Relaxed structures from a DFT study of the reaction C5H7O2* + H* → Hacac at a full inhibitor layer of acetylacetone (enol) (bound by Hacac + OH* → C5H7O2* + H2O; 2.8 per nm²) on Cu2O(100) with 5.6 bridging OH per nm² (a model of copper's native oxide)

They can include metastable forms and reference structures, such as a clean host or a free molecule. Learned potentials proposed many of the starting structures, and made any amorphous part.

A slab (C15Cu64H32O42), relaxed in r2SCAN+rVV10 with the first 56 atoms held:
153
Lattice="11.9648 0 0 0 11.9648 0 0 0 30" pbc="T T F"
H 2.984 0.804 6.008
H 8.967 0.816 6.012
H 5.975 3.802 6.002
H 11.955 3.81 6.005
H 2.991 6.791 6.003
H 8.97 6.787 6
H 5.982 9.79 6.003
H 11.963 9.783 6.015
O 5.976 2.989 6.521
O 11.957 2.994 6.521
O 2.989 5.976 6.522
O 8.971 5.975 6.521
O 5.98 8.975 6.521
O 11.962 8.967 6.53
O 2.984 11.954 6.526
O 8.966 11.963 6.525
Cu 1.565 0.014 7.71
Cu 4.402 0.014 7.711
Cu 7.549 0.019 7.712
Cu 10.384 0.017 7.71
Cu 1.411 3.013 7.706
Cu 4.558 3.011 7.706
Cu 7.394 3.013 7.707
Cu 10.54 3.014 7.707
Cu 1.57 6.001 7.707
Cu 4.406 5.999 7.709
Cu 7.552 5.999 7.706
Cu 10.388 6.001 7.708
Cu 1.416 8.988 7.714
Cu 4.563 8.997 7.707
Cu 7.397 8.995 7.708
Cu 10.542 8.988 7.713
O 5.975 0.001 8.656
O 2.984 2.989 8.651
O 8.967 2.991 8.653
O 5.98 5.982 8.652
O 11.962 5.983 8.652
O 2.992 8.972 8.655
O 8.968 8.971 8.656
O 11.957 11.963 8.655
Cu 2.983 1.487 9.713
Cu 5.978 1.505 9.71
Cu 8.969 1.488 9.714
Cu 11.959 1.503 9.708
Cu 2.985 4.491 9.708
Cu 5.98 4.481 9.716
Cu 8.97 4.493 9.71
Cu 11.96 4.482 9.714
Cu 2.989 7.469 9.715
Cu 5.978 7.486 9.708
Cu 8.969 7.469 9.718
Cu 11.961 7.485 9.71
Cu 2.986 10.476 9.71
Cu 5.977 10.463 9.717
Cu 8.969 10.476 9.71
Cu 11.958 10.46 9.715
O 0.002 2.987 10.782
O 6.081 2.99 10.788
O 3.072 5.976 10.791
O 8.952 5.98 10.803
O 6.05 8.967 10.803
O 11.879 8.973 10.798
O 2.867 11.963 10.768
O 8.874 11.963 10.755
Cu 4.564 2.94 11.827
Cu 10.492 5.975 11.827
Cu 1.456 8.93 11.82
Cu 4.537 8.953 11.847
Cu 7.363 11.937 11.821
Cu 1.477 2.971 11.873
Cu 10.552 3.025 11.942
Cu 7.595 3.052 11.866
Cu 4.509 5.948 11.949
Cu 7.493 5.933 11.942
Cu 1.588 5.989 11.874
Cu 10.413 8.938 11.933
Cu 1.38 11.906 11.856
Cu 4.342 11.931 11.853
Cu 10.273 11.939 11.94
Cu 7.478 8.92 11.979
O 3.03 2.906 12.843
O 2.996 8.936 12.828
O 0.051 5.947 12.859
O 5.846 11.858 12.86
O 11.824 11.903 12.897
O 9.076 3.011 12.994
O 5.998 5.868 13.034
O 8.962 8.971 13.078
Cu 8.71 1.209 13.513
Cu 8.693 10.801 13.548
Cu 2.891 1.351 13.799
Cu 0.063 1.505 13.825
Cu 3.114 4.457 13.808
Cu 0.016 7.539 13.805
Cu 2.867 10.512 13.783
Cu 6.315 1.389 13.871
Cu 6.289 4.232 13.877
Cu 0.133 4.419 13.939
Cu 9.127 4.566 13.948
Cu 3.082 7.387 13.876
Cu 9.142 7.361 13.924
Cu 6.108 10.346 13.918
Cu 11.936 10.354 13.867
Cu 6.16 7.423 13.982
O 6.509 2.801 14.9
O 3.229 5.858 15.025
O 0.035 8.94 15.024
O 2.866 11.921 14.994
O 0.189 2.885 15.072
O 9.314 5.97 15.126
O 6.238 8.881 15.146
H 10.241 5.968 15.43
H 0.927 8.914 15.42
H 3.762 11.893 15.391
O 0.049 5.627 15.749
O 2.684 8.52 15.699
O 5.462 11.502 15.684
H 4.955 4.106 16.13
C 3.647 5.8 16.262
H 1.276 0.839 16.373
C 0.353 2.761 16.364
H 8.104 7.337 16.385
C 6.711 8.956 16.368
H 11.491 0.821 16.56
H 3.296 3.734 16.573
C 4.102 4.46 16.729
C 6.164 11.37 16.723
H 6.467 6.903 16.821
C 3.202 8.202 16.801
C 0.437 1.355 16.855
H 6.719 1.433 16.934
C 0.258 5.2 16.911
C 7.225 7.683 16.94
C 3.673 6.9 17.104
C 6.75 10.133 17.096
C 0.438 3.83 17.235
H 3.631 10.194 17.392
C 6.36 0.621 17.577
H 0.488 7.187 17.642
H 4.377 4.468 17.782
H 0.544 1.307 17.937
C 3.278 9.272 17.856
H 5.389 0.947 17.963
C 0.24 6.203 18.034
H 7.477 7.786 17.995
H 4.072 6.735 18.096
H 7.247 10.085 18.056
H 2.268 9.467 18.231
H 0.591 3.586 18.278
H 7.042 0.455 18.41
H 11.19 6.246 18.442
H 3.92 9.002 18.693
H 0.917 5.93 18.844
